Relaxed surfaces of NbSe3Br (C2/m)

Miller indices refer to the conventional cell with roughly a = 6.8 Å, b = 24.3 Å, c = 7.0 Å, beta = 110.1°. A slab's termination, or an adsorbate's site, needn't be the most stable one. Unless it was free, the lattice is the bulk crystal's, which may come from another functional.

A (130) slab (12 Br, 12 Nb and 36 Se atoms), relaxed in r2SCAN+rVV10 with the first 34 atoms held:
60
Lattice="7.1598 0 0 3.7672 15.353 0 0 0 33.4356" pbc="T T F"
Nb 7.16 1.42 12.879
Se 5.323 14.577 12.896
Se 5.141 3.158 13.11
Se 8.292 10.484 13.083
Nb 8.415 7.968 13.927
Br 2.19 5.388 14.133
Se 6.397 9.611 14.09
Br 6.225 6.387 14.422
Se 2.019 2.164 14.466
Nb 7.16 3.807 14.628
Se 3.274 8.618 15.445
Se 7.284 1.291 15.472
Nb 8.415 10.355 15.677
Se 6.859 12.551 15.66
Se 3.099 12.358 15.923
Br 4.97 3.811 16.285
Se 8.539 7.921 16.58
Se 4.524 0.277 16.855
Br 8.094 4.387 17.151
Se 6.572 11.193 17.513
Se 2.812 11 17.776
Nb 8.415 13.196 17.759
Se 5.78 6.907 17.964
Se 6.397 14.933 17.991
Nb 5.904 4.391 18.808
Br 6.839 1.81 19.013
Se 3.885 6.034 18.97
Br 3.714 2.81 19.303
Se 10.434 13.939 19.346
Nb 4.648 0.229 19.509
Se 7.923 5.04 20.325
Se 8.539 13.066 20.352
Se 4.348 8.974 20.54
Nb 5.904 6.777 20.557
Br 5.521 11.349 7.104
Se 3.626 14.184 8.174
Br 2.432 9.726 8.708
Nb 3.892 11.704 8.939
Se 8.936 13.175 9.18
Se 5.88 12.261 10.486
Se 5.609 0.755 10.8
Nb 3.796 13.951 10.777
Se 1.856 0.599 11.065
Se 3.967 11.447 11.557
Br 2.702 7.765 11.87
Se 7.04 3.869 11.986
Se 9.1 14.74 12.641
Se 7.731 8.811 20.794
Se 6.024 4.329 21.45
Br 3.202 0.433 21.566
Se 5.704 12.104 21.878
Se 4.048 7.599 22.371
Se 7.455 7.443 22.636
Nb 5.876 9.6 22.659
Se 3.791 11.29 22.949
Se 7.894 10.376 24.255
Nb 5.779 11.847 24.496
Br 7.239 13.825 24.727
Se 6.045 9.367 25.262
Br 4.151 12.202 26.331

A (130) slab (20 Br, 20 Nb and 60 Se atoms), relaxed in r2SCAN+rVV10 with the first 34 atoms held:
100
Lattice="7.1598 0 0 3.7672 15.353 0 0 0 43.1965" pbc="T T F"
Se 2.812 11 17.776
Nb 8.415 13.196 17.759
Se 5.78 6.907 17.964
Se 6.397 14.933 17.991
Nb 5.904 4.391 18.808
Br 6.839 1.81 19.013
Se 3.885 6.034 18.97
Br 3.714 2.81 19.303
Se 10.434 13.939 19.346
Nb 4.648 0.229 19.509
Se 7.923 5.04 20.325
Se 8.539 13.066 20.352
Se 4.348 8.974 20.54
Nb 5.904 6.777 20.557
Se 7.748 8.78 20.803
Br 2.458 0.233 21.165
Se 6.028 4.343 21.461
Se 5.78 12.052 21.736
Br 5.583 0.81 22.031
Se 4.06 7.615 22.393
Nb 5.904 9.618 22.639
Se 7.46 7.422 22.657
Se 3.269 3.329 22.844
Se 3.885 11.355 22.871
Nb 3.393 0.813 23.688
Se 1.374 2.456 23.85
Br 8.094 13.586 23.894
Se 7.923 10.362 24.227
Br 4.97 14.585 24.183
Nb 5.904 12.005 24.389
Se 5.411 1.463 25.206
Se 6.028 9.489 25.233
Nb 3.393 3.2 25.438
Se 1.836 5.396 25.42
Br 5.495 11.309 7.185
Se 3.574 14.103 8.278
Br 2.384 9.648 8.687
Nb 3.836 11.615 9.003
Se 8.882 13.09 9.277
Se 5.806 12.124 10.584
Se 5.6 0.658 10.89
Nb 3.744 13.834 10.88
Se 1.845 0.437 11.173
Se 3.873 11.311 11.619
Br 2.389 7.694 11.817
Se 7.13 3.756 11.988
Se 9.064 14.68 12.753
Nb 7.164 1.334 12.956
Se 5.275 14.439 13.019
Se 5.192 3.129 13.093
Se 8.156 10.478 13.12
Nb 8.297 7.962 13.986
Br 2.185 5.361 14.2
Br 6.203 6.356 14.233
Se 6.29 9.595 14.186
Se 2.035 2.101 14.52
Nb 7.185 3.765 14.638
Se 3.244 8.635 15.335
Se 7.29 1.277 15.546
Nb 8.372 10.348 15.711
Se 6.81 12.529 15.71
Se 3.064 12.349 15.905
Br 4.981 3.825 16.273
Se 8.588 7.918 16.615
Se 4.521 0.275 16.852
Br 8.088 4.397 17.166
Se 6.572 11.192 17.587
Se 5.236 5.204 25.61
Br 3.72 11.998 26.03
Se 3.52 0.768 26.345
Se 3.22 8.477 26.581
Br 6.827 12.571 26.923
Se 1.584 4.047 27.291
Se 4.998 3.866 27.487
Nb 3.436 6.048 27.486
Se 4.518 15.119 27.65
Se 8.564 7.761 27.862
Nb 4.623 12.63 28.559
Se 9.773 14.294 28.676
Se 5.518 6.8 29.011
Br 5.605 10.039 28.963
Br 9.623 11.035 28.996
Nb 3.511 8.434 29.211
Se 3.652 5.917 30.077
Se 6.616 13.267 30.104
Se 6.533 1.957 30.178
Nb 4.644 15.061 30.24
Se 2.744 1.715 30.443
Se 4.678 12.639 31.208
Br 2.259 8.702 31.38
Se 7.935 5.085 31.578
Se 6.196 0.606 32.023
Se 2.441 0.384 32.307
Nb 0.904 2.561 32.317
Se 6.002 4.272 32.612
Se 2.926 3.306 33.92
Nb 7.972 4.781 34.193
Br 2.265 6.748 34.51
Se 1.075 2.293 34.918
Br 6.313 5.086 36.012

A (22-1) slab (20 Br, 20 Nb and 60 Se atoms), relaxed in r2SCAN+rVV10:
100
Lattice="12.8084 0 0 0.2718 13.2655 0 0 0 34.5456" pbc="T T F"
Br 6.358 6.708 7.667
Se 9.556 7.598 8.425
Se 12.526 5.14 9.313
Se 8.881 4.356 9.801
Nb 7.569 6.596 9.878
Se 2.922 7.293 9.929
Br 5.412 4.855 10.359
Se 9 8.677 10.404
Nb 10.435 6.398 10.559
Se 12.308 8.298 10.584
Br 5.573 13.261 10.855
Se 11.945 4.328 11.396
Nb 1.036 6.268 11.414
Se 8.55 0.757 11.575
Se 2.536 4.06 11.639
Br 6.026 7.919 11.551
Se 8.549 5.244 11.932
Se 2.526 8.424 11.911
Nb 3.887 6.229 12.155
Se 11.797 11.584 12.476
Se 11.765 7.506 12.687
Se 8.157 10.784 12.947
Nb 6.831 13.024 13.032
Se 1.919 0.458 13.094
Br 4.676 11.291 13.493
Se 7.989 1.833 13.552
Se 1.926 5.155 13.583
Se 11.303 1.478 13.744
Br 5.492 4.651 13.733
Nb 9.699 12.832 13.713
Br 4.283 7.6 14.506
Se 7.843 7.052 14.647
Se 11.21 10.772 14.557
Nb 0.301 12.706 14.579
Br 5.03 1.061 14.728
Se 1.782 10.489 14.802
Se 1.53 1.584 15.08
Se 7.816 11.666 15.085
Nb 3.159 12.647 15.313
Se 10.831 4.683 15.618
Se 10.751 0.674 15.845
Nb 5.871 5.996 16.082
Se 1.201 6.887 16.244
Se 7.233 3.788 16.311
Br 3.68 4.419 16.63
Se 7.246 8.151 16.595
Nb 8.729 5.94 16.829
Se 10.595 7.874 16.815
Se 1.194 11.59 16.752
Br 4.767 11.055 16.882
Br 3.287 0.739 17.664
Se 10.266 3.92 17.73
Nb 12.133 5.854 17.717
Se 6.859 0.204 17.794
Br 4.373 7.375 17.916
Se 0.807 3.643 17.951
Se 0.82 8.006 18.235
Se 6.852 4.907 18.301
Nb 2.182 5.798 18.464
Se 10.11 11.12 18.701
Se 10.031 7.111 18.927
Nb 5.166 12.412 19.233
Se 0.237 0.128 19.461
Se 6.523 10.21 19.465
Se 6.271 1.305 19.744
Br 3.024 10.733 19.817
Se 0.21 4.742 19.899
Se 9.652 1.022 19.989
Br 3.77 4.194 20.039
Nb 8.023 12.353 19.967
Br 2.561 7.143 20.813
Se 9.558 10.316 20.802
Nb 11.434 12.227 20.832
Se 6.127 6.639 20.963
Se 12.872 9.961 20.993
Br 3.377 0.503 21.053
Se 6.135 11.336 21.452
Nb 1.494 12.035 21.513
Se 12.704 1.01 21.598
Se 9.097 4.288 21.858
Se 9.065 0.209 22.07
Nb 4.166 5.565 22.39
Se 5.527 3.37 22.634
Se 12.312 6.55 22.614
Se 5.517 7.734 22.906
Br 2.027 3.875 22.995
Se 12.312 11.037 22.971
Nb 7.017 5.525 23.132
Se 8.916 7.466 23.149
Br 2.751 11.799 23.691
Se 8.553 3.496 23.962
Nb 10.426 5.395 23.986
Se 11.861 3.117 24.142
Br 2.641 6.939 24.186
Se 5.132 4.501 24.616
Nb 0.484 5.198 24.668
Se 11.98 7.438 24.744
Se 8.336 6.654 25.233
Se 11.306 4.196 26.121
Br 1.695 5.086 26.878

A (110) slab (12 Br, 12 Nb and 36 Se atoms), relaxed in r2SCAN+rVV10:
60
Lattice="7.1598 0 0 1.2557 12.7467 0 0 0 32.2628" pbc="T T F"
Br 2.001 6.953 7.151
Se 8.135 10.172 7.416
Se 6.252 9.781 8.714
Se 7.09 3.595 8.911
Se 5.558 0.311 9.057
Nb 1.062 8.167 9.157
Se 1.792 0.196 9.307
Nb 1.182 11.025 9.866
Br 6.148 6.812 10.06
Se 3.206 9.284 10.112
Se 5.173 3.405 10.197
Br 2.167 5.877 10.345
Nb 7.158 1.698 10.696
Se 6.549 12.533 11.293
Nb 7.175 4.567 11.374
Se 2.795 12.382 11.534
Se 1.42 9.105 11.607
Se 2.036 2.984 11.859
Br 4.981 5.217 12.891
Se 7.305 2.584 13.134
Se 5.787 8.721 13.253
Br 0.931 6.088 13.486
Se 3.891 8.305 14.517
Se 4.528 2.176 14.791
Se 4.355 11.626 14.853
Nb 5.906 6.723 15.005
Se 7.75 11.551 15.182
Nb 5.906 9.598 15.704
Se 2.631 1.968 16.102
Br 3.714 5.453 16.064
Br 6.838 4.421 16.199
Se 7.921 7.905 16.161
Nb 4.646 0.276 16.559
Se 4.058 11.07 17.081
Nb 4.646 3.151 17.258
Se 7.453 10.995 17.409
Se 6.024 7.698 17.472
Se 6.661 1.569 17.746
Br 2.462 3.786 18.777
Se 4.765 1.153 19.01
Se 3.248 7.29 19.129
Br 5.571 4.657 19.372
Se 1.357 6.89 20.404
Se 1.972 0.769 20.656
Se 1.853 10.238 20.729
Nb 3.377 5.307 20.889
Se 5.259 10.088 20.97
Nb 3.395 8.176 21.567
Br 1.225 3.997 21.917
Se 5.38 6.469 22.066
Se 0.187 0.59 22.151
Br 4.404 3.062 22.203
Nb 3.466 11.596 22.397
Se 1.6 9.678 22.955
Nb 2.331 1.707 23.106
Se 4.994 9.563 23.206
Se 3.462 6.279 23.352
Se 4.3 0.093 23.548
Se 3.673 12.448 24.847
Br 1.391 2.921 25.112

A (221) slab (24 Br, 24 Nb and 72 Se atoms), relaxed in r2SCAN+rVV10:
120
Lattice="12.8084 0 0 -3.0796 17.6186 0 0 0 31.9778" pbc="T T F"
Se 7.175 16.702 7.398
Br 4.106 15.278 7.623
Se 9.649 1.234 8.003
Se 0.161 1.172 8.402
Se 0.499 17.577 8.659
Nb 5.182 16.995 9.134
Se 3.224 2.171 9.234
Br 6.71 1.505 9.325
Se 7.85 9.98 9.727
Nb 8.029 17.42 9.747
Se -2.687 15.669 9.779
Br 4.767 8.586 9.936
Nb 1.704 0.337 10.429
Se 12.422 2.116 10.441
Se 7.268 12.136 10.355
Se 6.514 15.426 10.717
Br 2.997 16.163 10.686
Se 10.584 12.035 10.759
Nb 4.566 0.793 10.972
Se 1.191 10.847 11.012
Nb 5.86 10.274 11.466
Se 6.14 17.583 11.529
Br 4.991 3.429 11.625
Se 0.819 13.055 11.608
Br 4.307 12.397 11.682
Se 9.542 16.601 11.812
Se 8.551 3.113 12.139
Se 10.807 8.912 12.109
Nb 8.713 10.668 12.085
Se 0.104 16.54 12.156
Se 2.612 1.086 12.744
Se 7.956 5.281 12.703
Nb -0.687 11.196 12.786
Se 10.033 12.967 12.802
Se 7.187 8.676 13.026
Br 3.685 9.424 13.021
Se 11.305 5.246 13.075
Br 6.164 0.794 13.215
Nb 2.172 11.665 13.335
Se 1.914 4.198 13.376
Nb 6.575 3.413 13.888
Se 6.825 10.823 13.867
Se 1.519 6.397 13.981
Br 2.598 14.286 14.022
Se 10.222 9.831 14.146
Br 5.091 5.705 14.183
Se 11.555 2.171 14.515
Nb 9.437 3.905 14.457
Se 0.794 9.779 14.501
Se 6.159 13.975 14.514
Nb 0.036 4.503 15.145
Se 10.726 6.232 15.085
Se 0.212 11.935 15.11
Se 5.555 16.136 15.086
Br 4.379 2.722 15.4
Se 8.911 16.123 15.446
Se 7.94 2.02 15.617
Br 3.773 11.646 15.58
Nb 2.895 5.01 15.705
Se -0.476 15.049 15.757
Se 7.556 4.222 16.221
Nb 4.185 14.261 16.272
Br 3.307 7.625 16.398
Se -0.861 17.251 16.36
Se 10.977 3.148 16.532
Br 2.701 16.549 16.578
Nb 7.043 14.768 16.833
Se 1.524 3.135 16.892
Se 6.867 7.336 16.867
Se 9.162 13.039 16.893
Se 0.92 5.296 17.464
Se 6.286 9.493 17.477
Nb -2.358 15.366 17.521
Se 8.332 17.1 17.462
Se 9.666 9.44 17.832
Br 1.989 13.566 17.794
Br 4.481 4.985 17.956
Se 5.56 12.874 17.997
Se 0.255 8.448 18.111
Nb 0.505 15.858 18.09
Nb 4.908 7.606 18.643
Se 5.165 15.073 18.602
Br 3.995 0.859 18.763
Se 8.583 14.025 18.903
Br 3.395 9.847 18.957
Se -0.108 10.595 18.952
Se 7.547 0.566 19.234
Se 9.855 6.304 19.176
Nb 7.767 8.075 19.192
Se -0.876 13.99 19.275
Se 6.975 2.731 19.822
Se -1.472 16.158 19.839
Nb 11.175 8.603 19.893
Se 9.081 10.359 19.869
Se 10.346 2.67 20.166
Br 2.773 6.874 20.296
Se 0.939 1.688 20.448
Se 6.261 6.216 20.37
Br 2.089 15.842 20.353
Nb 1.219 8.997 20.512
Nb 5.593 0.86 21.006
Se 5.889 8.424 20.965
Se 9.303 7.236 21.219
Br 4.082 3.108 21.292
Se 0.565 3.845 21.261
Nb 8.455 1.315 21.548
Se 7.465 17.155 21.537
Se -0.188 7.135 21.623
Br 2.313 10.685 22.042
Nb 11.859 1.851 22.231
Se 9.767 3.603 22.198
Se -0.771 9.291 22.25
Br 3.449 0.148 22.653
Se 3.856 17.1 22.743
Nb 1.897 2.276 22.844
Se 6.58 1.694 23.319
Se 9.998 0.48 23.576
Se 0.51 0.418 23.974
Br 2.973 3.993 24.355
Se -0.095 2.569 24.579

A (131) slab (16 Br, 16 Nb and 48 Se atoms), relaxed in r2SCAN+rVV10 with the first 40 atoms held:
80
Lattice="11.4084 0 0 -3.4001 13.6299 0 0 0 31.2554" pbc="T T F"
Se 2.046 12.853 12.142
Nb 0 4.288 12.425
Br 8.844 5.194 12.808
Br 2.564 5.168 12.864
Nb 2.669 10.443 13.167
Se 7.114 2.106 13.507
Se 10.364 2.102 13.515
Se 1.266 2.252 13.451
Se 4.804 2.155 13.662
Se 0.584 12.102 13.773
Se 4.755 11.983 14.032
Se 3.935 8.3 14.144
Se 1.625 8.349 14.299
Se -1.625 8.353 14.29
Se 7.473 8.203 14.354
Nb 6.07 0.013 14.639
Br 6.175 5.288 14.941
Br -0.105 5.262 14.997
Nb 8.739 6.167 15.38
Se 8.116 11.265 15.592
Se 3.293 11.233 15.663
Nb 6.07 2.701 15.875
Br 3.505 3.606 16.258
Br 8.634 3.58 16.314
Nb 8.739 8.856 16.617
Se 7.335 0.665 16.901
Se 1.775 0.519 16.957
Se 5.025 0.515 16.965
Se 10.874 0.568 17.112
Se 6.653 10.515 17.223
Se -0.584 10.396 17.482
Se -1.404 6.713 17.594
Se 4.445 6.766 17.74
Se 7.694 6.762 17.749
Se 2.135 6.616 17.804
Nb -2.669 12.055 18.089
Br 0.836 3.7 18.391
Br 5.964 3.675 18.448
Nb 3.4 4.58 18.83
Se -2.046 9.646 19.113
Se -2.315 11.597 7.417
Se 6.792 11.247 7.505
Br 6.627 7.677 7.844
Br -1.013 8.297 7.804
Nb 8.278 9.385 8.523
Se 10.736 0.744 8.737
Nb 8.017 11.996 9.771
Se 1.077 3.66 10.084
Se 10.177 3.746 10.197
Se 9.28 0.006 10.373
Se -1.351 13.549 10.667
Se 7.066 9.781 10.824
Se -2.011 9.913 10.777
Se 3.712 9.961 10.831
Br 4.704 6.751 10.895
Se 1.397 9.804 10.886
Nb -0.026 1.584 11.204
Br 0.214 6.842 11.331
Nb 2.645 7.786 11.943
Se -2.838 12.807 12.274
Se 2.838 9.691 18.981
Nb 0.755 1.083 19.312
Br 3.186 2.026 19.925
Nb 3.426 7.285 20.051
Br 10.104 2.118 20.36
Se 7.696 12.537 20.424
Se -1.397 12.695 20.369
Se 4.343 12.717 20.431
Se 2.011 12.585 20.478
Se 1.351 8.949 20.589
Se 5.529 8.862 20.883
Se 4.631 5.122 21.058
Se 2.323 5.209 21.172
Nb 3.391 10.502 21.484
Se 4.073 8.124 22.518
Nb 3.13 13.114 22.733
Br 8.181 1.191 23.412
Br 4.413 0.572 23.451
Se 2.315 10.901 23.839
Se 4.617 11.251 23.75

A (131) slab (24 Br, 24 Nb and 72 Se atoms), relaxed in r2SCAN+rVV10 with the first 42 atoms held:
120
Lattice="11.4084 0 0 -3.4001 13.6299 0 0 0 38.1556" pbc="T T F"
Se 8.116 11.265 15.592
Se 3.293 11.233 15.663
Nb 6.07 2.701 15.875
Br 3.505 3.606 16.258
Br 8.634 3.58 16.314
Nb 8.739 8.856 16.617
Se 7.335 0.665 16.901
Se 1.775 0.519 16.957
Se 5.025 0.515 16.965
Se 10.874 0.568 17.112
Se 6.653 10.515 17.223
Se -0.584 10.396 17.482
Se -1.404 6.713 17.594
Se 4.445 6.766 17.74
Se 7.694 6.762 17.749
Se 2.135 6.616 17.804
Nb -2.669 12.055 18.089
Br 0.836 3.7 18.391
Br 5.964 3.675 18.448
Nb 3.4 4.58 18.83
Se 2.777 9.678 19.043
Se -2.046 9.646 19.113
Nb 0.731 1.114 19.326
Br 9.575 2.019 19.708
Br 3.295 1.993 19.764
Nb 3.4 7.268 20.067
Se 4.445 12.562 20.407
Se 7.694 12.558 20.415
Se -1.404 12.707 20.352
Se 2.135 12.611 20.562
Se 1.314 8.928 20.673
Se 5.486 8.809 20.932
Se 4.666 5.126 21.044
Se -0.894 5.179 21.19
Se 2.355 5.175 21.199
Se 8.204 5.029 21.254
Nb 3.4 10.468 21.539
Br 6.905 2.113 21.842
Br 0.626 2.087 21.898
Nb 9.47 2.993 22.28
Se 8.847 8.091 22.493
Se 4.023 8.058 22.563
Se 6.743 11.231 7.54
Se -2.364 11.586 7.467
Br 6.617 7.646 7.812
Br -1.035 8.308 7.844
Nb 8.234 9.362 8.545
Se 10.696 0.711 8.794
Nb 7.952 11.96 9.819
Se 1.094 3.585 10.117
Se 10.194 3.718 10.21
Se 5.823 13.622 10.422
Br 4.528 6.721 10.722
Se -1.411 13.491 10.739
Se 6.981 9.732 10.832
Se -2.094 9.862 10.822
Se 3.622 9.979 10.804
Se 1.309 9.816 10.927
Nb -0.067 1.55 11.262
Br 0.197 6.809 11.325
Nb 2.587 7.79 11.926
Se 2.004 12.853 12.169
Se -2.917 12.762 12.335
Nb 0.009 4.261 12.438
Br 8.864 5.229 12.767
Br 2.542 5.158 12.918
Nb 2.642 10.453 13.171
Se 7.101 2.105 13.499
Se 1.222 2.217 13.511
Se 10.317 2.131 13.572
Se 4.793 2.162 13.67
Se 0.558 12.107 13.815
Se 3.999 8.305 14.036
Se 4.739 11.993 14.018
Se -1.616 8.348 14.29
Se 1.687 8.339 14.349
Se 7.479 8.205 14.35
Nb 6.06 0.016 14.642
Br 6.179 5.289 14.92
Br -0.114 5.284 14.995
Nb 8.738 6.169 15.376
Nb 3.401 13.155 22.78
Br 4.245 0.41 23.16
Br 9.361 0.405 23.236
Nb 9.48 5.677 23.514
Se -0.957 10.985 23.807
Se 4.66 11.119 23.805
Se 2.347 10.975 23.865
Se 7.4 7.331 24.138
Se 8.141 11.019 24.12
Se 0.172 7.216 24.34
Se -0.663 3.532 24.486
Se 2.909 3.477 24.645
Se 5.222 3.563 24.584
Se 8.438 3.589 24.657
Nb -1.911 8.87 24.984
Br 1.589 0.536 25.238
Br 6.675 0.465 25.389
Nb 4.122 1.433 25.718
Se 3.648 6.562 25.82
Se -1.273 6.471 25.986
Nb -1.856 11.534 26.229
Br 0.533 12.514 26.83
Nb 4.198 4.144 26.894
Se -0.579 9.508 27.229
Se 2.825 9.462 27.333
Se 5.158 9.591 27.324
Se 2.142 5.833 27.416
Se 8.517 9.345 27.351
Br 7.611 12.603 27.434
Se 6.316 5.702 27.734
Se 5.345 1.975 27.946
Se 3.037 2.109 28.039
Nb 4.187 7.363 28.336
Se 4.844 4.983 29.362
Nb 3.905 9.962 29.611
Br 1.765 11.016 30.312
Br 5.522 11.678 30.344
Se 5.396 8.093 30.615
Se 3.095 7.737 30.689

A (33-1) slab (28 Br, 28 Nb and 84 Se atoms), relaxed in r2SCAN+rVV10 with the first 80 atoms held:
140
Lattice="12.8084 0 0 -0.4301 19.905 0 0 0 34.0579" pbc="T T F"
Br 5.362 15.166 13.239
Nb 0.299 13.652 13.269
Se 1.882 6.086 13.49
Se 1.786 15.863 13.481
Se 11.116 18.974 13.475
Se 11.247 11.73 13.572
Nb 6.569 0.419 13.721
Br 5.448 5.536 13.703
Se 1.908 1.372 13.777
Se 1.785 11.505 13.842
Se 7.944 2.627 13.903
Br 4.281 8.597 14.043
Se 7.821 12.76 13.968
Nb 3.159 13.714 14.024
Se 11.29 2.402 14.173
Se 7.847 8.046 14.255
Se 10.991 15.063 14.27
Se 7.513 18.174 14.265
Nb 9.43 0.481 14.476
Br 3.937 18.871 14.506
Br 5.09 2.068 15.344
Nb 0.027 0.554 15.374
Se 1.514 2.765 15.585
Se 10.844 5.877 15.579
Se 1.18 12.894 15.594
Se 10.545 18.537 15.676
Nb 5.867 7.226 15.826
Br 4.746 12.343 15.807
Se 1.206 8.179 15.881
Se 1.083 18.312 15.947
Se 7.242 9.435 16.007
Nb 2.888 0.616 16.128
Br 3.579 15.404 16.147
Se 7.119 19.568 16.072
Se 10.588 9.21 16.277
Se 10.719 1.966 16.374
Se 7.241 5.077 16.369
Se 7.145 14.854 16.359
Br 3.665 5.774 16.61
Nb 8.728 7.288 16.58
Br 4.388 8.876 17.448
Nb 12.133 7.362 17.478
Se 0.812 9.573 17.689
Se 10.142 12.684 17.683
Se 0.478 19.701 17.698
Se 10.273 5.44 17.78
Nb 5.166 14.034 17.93
Br 4.044 19.151 17.911
Se 0.504 14.987 17.986
Se 0.811 5.215 18.051
Se 6.54 16.242 18.111
Se 6.847 6.47 18.176
Nb 2.186 7.423 18.232
Br 3.307 2.307 18.251
Se 9.886 16.017 18.382
Se 6.873 1.756 18.464
Se 10.017 8.773 18.479
Se 6.539 11.884 18.473
Br 2.963 12.581 18.714
Nb 8.026 14.095 18.684
Nb 11.431 14.169 19.582
Br 3.686 15.683 19.552
Se 0.206 6.603 19.803
Se 0.11 16.38 19.793
Se 9.44 19.491 19.788
Se 9.571 12.247 19.885
Nb 4.894 0.936 20.034
Br 3.772 6.053 20.015
Se 0.232 1.889 20.09
Se 6.268 3.145 20.216
Se 0.109 12.022 20.155
Se 6.145 13.278 20.281
Nb 1.484 14.231 20.336
Br 2.605 9.114 20.355
Se 9.614 2.92 20.486
Se 6.171 8.564 20.568
Se 9.315 15.581 20.583
Se 5.837 18.692 20.577
Nb 7.755 0.998 20.789
Br 2.261 19.389 20.818
Br 6.313 6.67 7.4
Se 9.515 7.652 8.003
Se 12.5 5.372 9.265
Br 5.685 13.241 9.47
Nb 7.531 6.889 9.599
Se 2.896 7.61 9.556
Se 8.961 9.026 9.789
Se 8.846 4.663 9.866
Se 12.271 8.685 10.022
Se 8.812 14.399 10.073
Br 5.364 5.252 10.341
Nb 10.399 6.801 10.297
Br 6.002 8.458 11.06
Nb 1.002 6.822 11.167
Se 2.491 9.029 11.341
Se 11.914 4.895 11.449
Se 11.806 12.179 11.377
Br 5.24 19.519 11.498
Nb 6.838 13.639 11.685
Se 2.204 14.463 11.677
Se 2.493 4.681 11.756
Se 8.515 5.868 11.835
Se 8.24 15.804 11.826
Nb 3.855 6.895 11.918
Se 8.549 1.245 12.146
Se 8.165 11.439 12.065
Se 11.574 15.498 12.078
Se 11.72 8.234 12.222
Br 4.655 12.056 12.443
Nb 9.702 13.606 12.384
Br 3.398 2.594 21.615
Nb 11.159 1.043 21.674
Se 9.141 6.416 21.836
Se 12.313 13.405 21.912
Se 12.697 3.211 21.993
Se 8.857 19.057 21.98
Nb 4.198 7.755 22.139
Se 12.347 8.781 22.223
Se 12.192 18.75 22.232
Se 5.56 9.969 22.302
Se 5.849 0.187 22.381
Nb 1.215 1.011 22.373
Se 8.948 9.755 22.609
Br 2.383 15.035 22.56
Se 9.056 2.471 22.681
Se 5.562 5.621 22.717
Nb 7.051 7.827 22.891
Br 2.051 6.192 22.998
Br 2.689 9.398 23.717
Nb 10.463 7.849 23.761
Se 12.05 0.251 23.985
Se 8.591 5.964 24.036
Se 12.015 9.987 24.192
Se 11.9 5.624 24.269
Se 5.157 7.04 24.502
Nb 0.522 7.761 24.459
Br 2.368 1.408 24.588
Se 8.362 9.278 24.793
Se 11.346 6.998 26.055
Br 1.74 7.98 26.658
